Relaxed structures from a DFT study of gaseous SiMe(OEt)2; name: diethoxo(methyl)silicon

They can include metastable forms and fragments. An ion may have rearranged or come apart. Learned potentials proposed many of the starting structures.

The neutral form of SiMe(OEt)2 (5 C, 13 H, 2 O and 1 Si atoms, doublet), relaxed in ωB97X-D3(BJ):
21
pbc="F F F"
Si -0.832 -0.946 0.172
C -2.446 -1.27 1.046
H -3.23 -1.547 0.327
H -2.335 -2.079 1.782
H -2.758 -0.354 1.574
C -0.855 1.356 -3.028
C -0.162 0.862 -1.771
O -1.117 0.287 -0.889
H -1.337 0.519 -3.557
H -1.631 2.094 -2.773
H -0.13 1.831 -3.709
H 0.616 0.119 -2.031
H 0.344 1.7 -1.258
C 2.423 -0.447 2.385
C 1.615 -0.18 1.129
O 0.258 -0.545 1.346
H 3.473 -0.147 2.241
H 2.396 -1.517 2.641
H 2.011 0.12 3.234
H 2.032 -0.75 0.278
H 1.665 0.892 0.862

The cation of SiMe(OEt)2 (5 C, 13 H, 2 O and 1 Si atoms, charge +1, singlet), relaxed in ωB97X-D3(BJ):
21
pbc="F F F"
Si 1.225 0.149 -0.555
C 2.874 0.316 -1.295
H 3.335 1.269 -1.001
H 3.509 -0.517 -0.951
H 2.797 0.248 -2.391
C -0.869 -2.529 0.419
C -0.999 -1.566 -0.74
O 0.304 -1.004 -1.081
H -0.168 -3.341 0.178
H -1.851 -2.977 0.633
H -0.524 -2.019 1.334
H -1.683 -0.733 -0.52
H -1.341 -2.067 -1.655
C -1.349 2.29 0.584
C -0.392 1.418 1.364
O 0.807 1.15 0.575
H -0.873 3.239 0.297
H -1.711 1.783 -0.326
H -2.224 2.521 1.21
H -0.837 0.454 1.649
H -0.028 1.917 2.272

The anion of SiMe(OEt)2 (5 C, 13 H, 2 O and 1 Si atoms, charge -1, singlet), relaxed in ωB97X-D3(BJ):
21
pbc="F F F"
Si -1.465 -0.949 0.412
C -0.765 -1.812 2.005
H -1.014 -2.888 1.973
H 0.332 -1.722 2.101
H -1.236 -1.388 2.912
C 0.345 0.033 -2.421
C -0.224 -1.319 -1.987
O -0.149 -1.51 -0.604
H 0.312 0.145 -3.521
H 1.392 0.135 -2.09
H -0.237 0.847 -1.962
H 0.34 -2.132 -2.491
H -1.277 -1.393 -2.336
C 0.642 2.476 0.857
C 0.322 1.016 1.165
O -0.965 0.699 0.714
H -0.104 3.139 1.326
H 1.645 2.755 1.231
H 0.614 2.653 -0.23
H 0.411 0.849 2.26
H 1.081 0.364 0.687
